Relaxed surfaces of TiWN2 (P4/mmm)

Miller indices refer to the conventional cell with roughly a = 3.0 Å, c = 4.3 Å. A slab's termination, or an adsorbate's site, needn't be the most stable one. Unless it was free, the lattice is the bulk crystal's, which may come from another functional.

A (110) slab (8 N, 4 Ti and 4 W atoms), relaxed in r2SCAN with the first 8 atoms held:
16
Lattice="4.2811 0 0 0 4.2748 0 0 0 21.1616" pbc="T T F"
Ti 0 0 9.511
N 2.141 0 9.511
N 0 2.137 9.511
W 2.141 2.137 9.511
N 0 0 11.651
Ti 2.141 0 11.651
W 0 2.137 11.651
N 2.141 2.137 11.651
N 2.141 2.137 7.186
N 0 0 7.306
Ti 2.141 0 7.51
W 0 2.137 7.537
W 2.141 2.137 13.625
Ti 0 0 13.652
N 2.141 0 13.856
N 0 2.137 13.975

A (110) slab (8 N, 4 Ti and 4 W atoms), relaxed in r2SCAN with the first 8 atoms held:
16
Lattice="4.2811 0 0 0 4.2748 0 0 0 21.1616" pbc="T T F"
N 2.141 2.137 5.936
N 0 0 6.056
Ti 2.141 0 6.26
W 0 2.137 6.287
Ti 0 0 8.261
N 2.141 0 8.261
N 0 2.137 8.261
W 2.141 2.137 8.261
N 0 0 10.437
Ti 2.141 0 10.442
N 2.141 2.137 10.386
W 0 2.137 10.632
W 2.141 2.137 12.419
Ti 0 0 12.481
N 2.141 0 12.669
N 0 2.137 12.825

A (110) slab with N added as an adsorbate (17 N, 8 Ti and 8 W atoms), relaxed in r2SCAN with the first 16 atoms held:
33
Lattice="4.2811 4.2748 0 -4.2811 4.2748 0 0 0 21.1616" pbc="T T F"
N -2.141 2.137 5.936
N 2.141 2.137 5.936
N 0 0 6.056
N 0 4.275 6.056
W 0 2.137 6.287
Ti -2.141 4.275 6.26
Ti 2.141 4.275 6.26
W 0 6.412 6.287
Ti 0 0 8.261
W -2.141 2.137 8.261
N 0 2.137 8.261
W 2.141 2.137 8.261
N -2.141 4.275 8.261
Ti 0 4.275 8.261
N 2.141 4.275 8.261
N 0 6.412 8.261
N 0 0 10.436
N -2.141 2.137 10.352
N 2.141 2.137 10.389
N 0 4.275 10.436
Ti 2.141 4.22 10.475
Ti -2.141 4.329 10.475
W 0.038 2.137 10.635
W -0.038 6.412 10.635
W -2.141 2.137 12.356
Ti 0 0 12.481
Ti 0 4.275 12.481
N 2.141 4.223 12.589
N -2.141 4.327 12.589
N 0.062 2.137 12.729
N -0.062 6.412 12.729
W 2.141 2.137 13.251
N 2.141 2.137 14.917

A (110) slab (16 N, 8 Ti and 8 W atoms), relaxed in r2SCAN with the first 16 atoms held:
32
Lattice="4.2811 4.2748 0 -4.2811 4.2748 0 0 0 21.1616" pbc="T T F"
N -2.141 2.137 5.936
N 2.141 2.137 5.936
N 0 0 6.056
N 0 4.275 6.056
W 0 2.137 6.287
Ti -2.141 4.275 6.26
Ti 2.141 4.275 6.26
W 0 6.412 6.287
Ti 0 0 8.261
W -2.141 2.137 8.261
N 0 2.137 8.261
W 2.141 2.137 8.261
N -2.141 4.275 8.261
Ti 0 4.275 8.261
N 2.141 4.275 8.261
N 0 6.412 8.261
N 2.141 2.137 10.214
N 0 0 10.496
N -2.141 2.137 10.463
N 0 4.275 10.496
Ti 2.141 4.196 10.586
Ti -2.141 4.354 10.586
W 0.158 2.137 10.781
W -0.158 6.412 10.781
W -2.141 2.137 12.511
Ti 0 0 12.591
Ti 0 4.275 12.591
W 2.141 2.137 12.776
N -2.141 4.28 12.831
N 2.141 4.27 12.831
N 0.008 2.137 12.926
N -0.008 6.412 12.926

A (110) slab with O added as an adsorbate (16 N, 1 O, 8 Ti and 8 W atoms), relaxed in r2SCAN with the first 16 atoms held:
33
Lattice="4.2811 4.2748 0 -4.2811 4.2748 0 0 0 21.1616" pbc="T T F"
N -2.141 2.137 5.936
N 2.141 2.137 5.936
N 0 0 6.056
N 0 4.275 6.056
W 0 2.137 6.287
Ti -2.141 4.275 6.26
Ti 2.141 4.275 6.26
W 0 6.412 6.287
Ti 0 0 8.261
W -2.141 2.137 8.261
N 0 2.137 8.261
W 2.141 2.137 8.261
N -2.141 4.275 8.261
Ti 0 4.275 8.261
N 2.141 4.275 8.261
N 0 6.412 8.261
N -1.909 2.226 10.368
N 0.01 4.206 10.433
Ti -2.155 4.397 10.375
Ti 2.126 4.382 10.438
N -1.937 6.491 10.366
N 0.012 8.496 10.409
W 0.265 2.064 10.61
W 0.157 6.354 10.591
Ti 0.059 0.105 12.435
Ti -0.009 4.203 12.443
W 2.009 6.339 12.37
N -2.116 4.262 12.526
N 2.15 4.231 12.559
N -0.13 2.15 12.745
N -0.062 6.404 12.659
W 2.046 2.13 12.894
O 2.014 2.092 14.603

A (110) slab with N added as an adsorbate (17 N, 8 Ti and 8 W atoms), relaxed in r2SCAN with the first 16 atoms held:
33
Lattice="4.2811 4.2748 0 -4.2811 4.2748 0 0 0 21.1616" pbc="T T F"
N -2.141 2.137 5.936
N 2.141 2.137 5.936
N 0 0 6.056
N 0 4.275 6.056
W 0 2.137 6.287
Ti -2.141 4.275 6.26
Ti 2.141 4.275 6.26
W 0 6.412 6.287
Ti 0 0 8.261
W -2.141 2.137 8.261
N 0 2.137 8.261
W 2.141 2.137 8.261
N -2.141 4.275 8.261
Ti 0 4.275 8.261
N 2.141 4.275 8.261
N 0 6.412 8.261
N -1.918 2.222 10.382
N 0.02 4.219 10.403
Ti -2.118 4.352 10.428
Ti 2.144 4.421 10.393
N -1.916 6.496 10.381
N 0.026 8.497 10.423
W 0.285 6.329 10.46
W 0.167 2.086 10.621
Ti 0.016 0.038 12.425
W 2 2.124 12.386
Ti 0.053 4.256 12.42
N 0.071 6.413 12.51
N -2.109 4.253 12.558
N 2.188 4.285 12.562
N -0.058 2.145 12.738
W -2.136 2.149 13.164
N 2.06 6.427 14.83

A (110) slab (16 N, 8 Ti and 8 W atoms), relaxed in r2SCAN with the first 16 atoms held:
32
Lattice="4.2811 4.2748 0 -4.2811 4.2748 0 0 0 21.1616" pbc="T T F"
N -2.141 2.137 5.936
N 2.141 2.137 5.936
N 0 0 6.056
N 0 4.275 6.056
W 0 2.137 6.287
Ti -2.141 4.275 6.26
Ti 2.141 4.275 6.26
W 0 6.412 6.287
Ti 0 0 8.261
W -2.141 2.137 8.261
N 0 2.137 8.261
W 2.141 2.137 8.261
N -2.141 4.275 8.261
Ti 0 4.275 8.261
N 2.141 4.275 8.261
N 0 6.412 8.261
N -1.902 2.228 10.388
N -0.026 4.222 10.433
Ti -2.175 4.389 10.4
Ti 2.106 4.387 10.399
N -1.9 6.502 10.391
N -0.027 8.497 10.434
W 0.216 2.075 10.582
W 0.218 6.352 10.582
W 1.954 2.114 12.394
Ti -0.076 4.286 12.447
Ti 4.21 4.285 12.448
W 1.957 6.381 12.394
N -0.117 2.138 12.73
N -2.186 4.264 12.655
N 2.093 4.262 12.66
N -0.116 6.413 12.729

A (110) slab with H added as an adsorbate (1 H, 16 N, 8 Ti and 8 W atoms), relaxed in r2SCAN with the first 16 atoms held:
33
Lattice="4.2811 4.2748 0 -4.2811 4.2748 0 0 0 21.1616" pbc="T T F"
N -2.141 2.137 5.936
N 2.141 2.137 5.936
N 0 0 6.056
N 0 4.275 6.056
W 0 2.137 6.287
Ti -2.141 4.275 6.26
Ti 2.141 4.275 6.26
W 0 6.412 6.287
Ti 0 0 8.261
W -2.141 2.137 8.261
N 0 2.137 8.261
W 2.141 2.137 8.261
N -2.141 4.275 8.261
Ti 0 4.275 8.261
N 2.141 4.275 8.261
N 0 6.412 8.261
N -1.955 6.334 10.314
N -0.027 0.068 10.444
N -1.933 2.076 10.395
Ti -2.187 4.195 10.418
Ti 2.112 4.155 10.425
N -0.025 4.317 10.445
W 0.25 2.202 10.646
W 0.163 6.476 10.624
W 1.93 6.416 12.402
Ti -0.08 4.253 12.469
Ti 4.212 4.269 12.468
W 1.957 2.189 12.583
N -2.201 4.273 12.613
N 2.087 4.314 12.648
N -0.179 2.137 12.7
N -0.15 6.41 12.725
H 1.77 2.212 14.292

A (110) slab (8 N, 4 Ti and 4 W atoms), relaxed in RPBE with the first 8 atoms held:
16
Lattice="4.32 0 0 0 4.3154 0 0 0 21.22" pbc="T T F"
N 0 0 9.53
Ti 2.16 0 9.53
W 0 2.158 9.53
N 2.16 2.158 9.53
Ti 0 0 11.69
N 2.16 0 11.69
N 0 2.158 11.69
W 2.16 2.158 11.69
N 0 2.158 7.18
N 2.16 0 7.284
Ti 0 0 7.511
W 2.16 2.158 7.536
Ti 2.16 0 13.709
W 0 2.158 13.684
N 0 0 13.936
N 2.16 2.158 14.04

A (110) slab (8 N, 4 Ti and 4 W atoms), relaxed in RPBE with the first 8 atoms held:
16
Lattice="4.32 0 0 0 4.3154 0 0 0 21.22" pbc="T T F"
N 0 2.158 5.93
N 2.16 0 6.034
Ti 0 0 6.261
W 2.16 2.158 6.286
N 0 0 8.28
Ti 2.16 0 8.28
W 0 2.158 8.28
N 2.16 2.158 8.28
N 0 2.158 10.439
Ti 0 0 10.481
N 2.16 0 10.482
W 2.16 2.158 10.664
Ti 2.16 0 12.541
W 0 2.158 12.489
N 0 0 12.751
N 2.16 2.158 12.877

A (110) slab with H added as an adsorbate (1 H, 16 N, 8 Ti and 8 W atoms), relaxed in RPBE with the first 16 atoms held:
33
Lattice="4.32 4.3154 0 -4.32 4.3154 0 0 0 21.22" pbc="T T F"
N 0 2.158 5.93
N 0 6.473 5.93
N -2.16 4.315 6.034
N 2.16 4.315 6.034
Ti 0 0 6.261
W -2.16 2.158 6.286
W 2.16 2.158 6.286
Ti 0 4.315 6.261
N 0 0 8.28
N -2.16 2.158 8.28
W 0 2.158 8.28
N 2.16 2.158 8.28
Ti -2.16 4.315 8.28
N 0 4.315 8.28
Ti 2.16 4.315 8.28
W 0 6.473 8.28
N 0.194 2.095 10.347
N 0.215 6.426 10.442
Ti -0.015 4.21 10.478
N -2.175 4.355 10.487
N 2.143 4.383 10.487
Ti -0.034 8.574 10.47
W -1.898 2.217 10.688
W -1.994 6.533 10.669
Ti -2.221 4.31 12.532
Ti 2.115 4.314 12.533
W -0.171 6.466 12.47
W -0.14 2.209 12.656
N 4.283 4.313 12.695
N -0.032 4.357 12.74
N 2.048 2.161 12.798
N 2.022 6.479 12.771
H -0.321 2.225 14.377

A (110) slab (16 N, 8 Ti and 8 W atoms), relaxed in RPBE with the first 16 atoms held:
32
Lattice="4.32 4.3154 0 -4.32 4.3154 0 0 0 21.22" pbc="T T F"
N 0 2.158 5.93
N 0 6.473 5.93
N -2.16 4.315 6.034
N 2.16 4.315 6.034
Ti 0 0 6.261
W -2.16 2.158 6.286
W 2.16 2.158 6.286
Ti 0 4.315 6.261
N 0 0 8.28
N -2.16 2.158 8.28
W 0 2.158 8.28
N 2.16 2.158 8.28
Ti -2.16 4.315 8.28
N 0 4.315 8.28
Ti 2.16 4.315 8.28
W 0 6.473 8.28
N 0.249 2.088 10.436
Ti -0.023 4.224 10.448
N 0.246 6.403 10.437
N -2.177 4.366 10.477
N 2.144 4.365 10.477
Ti -0.022 8.538 10.452
W -1.937 2.215 10.624
W -1.935 6.529 10.627
W -0.147 2.182 12.464
Ti -2.212 4.31 12.513
Ti 2.115 4.311 12.513
W -0.146 6.489 12.465
N -0.022 4.326 12.745
N 4.3 4.324 12.741
N 2.08 2.16 12.803
N 2.081 6.476 12.806

A (110) slab with OH added as an adsorbate (1 H, 16 N, 1 O, 8 Ti and 8 W atoms), relaxed in RPBE with the first 16 atoms held:
34
Lattice="4.32 4.3154 0 -4.32 4.3154 0 0 0 21.22" pbc="T T F"
N 0 2.158 5.93
N 0 6.473 5.93
N -2.16 4.315 6.034
N 2.16 4.315 6.034
Ti 0 0 6.261
W -2.16 2.158 6.286
W 2.16 2.158 6.286
Ti 0 4.315 6.261
N 0 0 8.28
N -2.16 2.158 8.28
W 0 2.158 8.28
N 2.16 2.158 8.28
Ti -2.16 4.315 8.28
N 0 4.315 8.28
Ti 2.16 4.315 8.28
W 0 6.473 8.28
N 0.197 2.158 10.403
N 0.233 6.473 10.432
N -2.183 4.301 10.475
Ti -0.03 4.305 10.452
N 2.137 4.33 10.475
Ti 4.29 4.326 10.452
W -1.976 6.473 10.645
W -1.904 2.158 10.706
Ti -2.218 4.304 12.519
Ti 2.102 4.327 12.519
W -0.184 6.473 12.458
W -0.172 2.158 12.672
N -0.042 4.34 12.675
N 4.278 4.29 12.675
N 2.041 2.158 12.751
N 1.999 6.473 12.814
O -0.153 2.158 14.65
H -1.016 2.158 15.093

A (110) slab (16 N, 8 Ti and 8 W atoms), relaxed in RPBE with the first 16 atoms held:
32
Lattice="4.32 4.3154 0 -4.32 4.3154 0 0 0 21.22" pbc="T T F"
N 0 2.158 5.93
N 0 6.473 5.93
N -2.16 4.315 6.034
N 2.16 4.315 6.034
Ti 0 0 6.261
W -2.16 2.158 6.286
W 2.16 2.158 6.286
Ti 0 4.315 6.261
N 0 0 8.28
N -2.16 2.158 8.28
W 0 2.158 8.28
N 2.16 2.158 8.28
Ti -2.16 4.315 8.28
N 0 4.315 8.28
Ti 2.16 4.315 8.28
W 0 6.473 8.28
N 0.249 2.158 10.439
N 0.249 6.473 10.438
N -2.184 4.315 10.481
Ti -0.026 4.315 10.454
N 2.136 4.315 10.481
Ti 4.294 4.316 10.454
W -1.933 2.158 10.633
W -1.933 6.473 10.632
W -0.153 2.158 12.472
Ti -2.214 4.314 12.52
Ti 2.106 4.317 12.52
W -0.153 6.473 12.471
N 2.074 2.158 12.807
N -0.02 4.316 12.75
N 4.3 4.315 12.75
N 2.074 6.473 12.809

A (110) slab with OH added as an adsorbate (1 H, 16 N, 1 O, 8 Ti and 8 W atoms), relaxed in RPBE with the first 16 atoms held:
34
Lattice="4.32 4.3154 0 -4.32 4.3154 0 0 0 21.22" pbc="T T F"
N 0 2.158 5.93
N 0 6.473 5.93
N -2.16 4.315 6.034
N 2.16 4.315 6.034
Ti 0 0 6.261
W -2.16 2.158 6.286
W 2.16 2.158 6.286
Ti 0 4.315 6.261
N 0 0 8.28
N -2.16 2.158 8.28
W 0 2.158 8.28
N 2.16 2.158 8.28
Ti -2.16 4.315 8.28
N 0 4.315 8.28
Ti 2.16 4.315 8.28
W 0 6.473 8.28
N -0.227 2.1 10.431
Ti 0.035 4.226 10.441
N -0.198 6.404 10.403
Ti 0.016 8.534 10.441
N -2.145 4.357 10.471
N 2.175 4.383 10.47
W 1.985 2.216 10.649
W 1.907 6.534 10.678
W 0.179 2.137 12.455
Ti -2.1 4.281 12.511
Ti 2.185 4.327 12.508
N 0.035 4.298 12.633
W 0.158 6.537 12.649
N 0.036 0.036 12.689
N -2.004 2.153 12.771
N -2.049 6.472 12.775
O 0.307 6.475 14.633
H -0.566 6.528 15.057

A (110) slab with S added as an adsorbate (16 N, 1 S, 8 Ti and 8 W atoms), relaxed in r2SCAN with the first 16 atoms held:
33
Lattice="4.2811 4.2748 0 -4.2811 4.2748 0 0 0 21.1616" pbc="T T F"
N -2.141 2.137 5.936
N 2.141 2.137 5.936
N 0 0 6.056
N 0 4.275 6.056
W 0 2.137 6.287
Ti -2.141 4.275 6.26
Ti 2.141 4.275 6.26
W 0 6.412 6.287
Ti 0 0 8.261
W -2.141 2.137 8.261
N 0 2.137 8.261
W 2.141 2.137 8.261
N -2.141 4.275 8.261
Ti 0 4.275 8.261
N 2.141 4.275 8.261
N 0 6.412 8.261
N -1.966 6.341 10.347
N -0.009 0.065 10.445
N -1.925 2.062 10.385
Ti -2.179 4.17 10.427
Ti 2.117 4.173 10.384
N -0.008 4.311 10.432
W 0.138 6.463 10.599
W 0.262 2.197 10.666
W 1.943 6.46 12.387
Ti -0.033 0.101 12.479
Ti 0.003 4.177 12.476
N -2.173 4.303 12.542
N 2.12 4.3 12.527
N -0.126 6.428 12.638
N -0.21 2.142 12.75
W 1.967 2.154 12.848
S 1.874 2.182 15.02
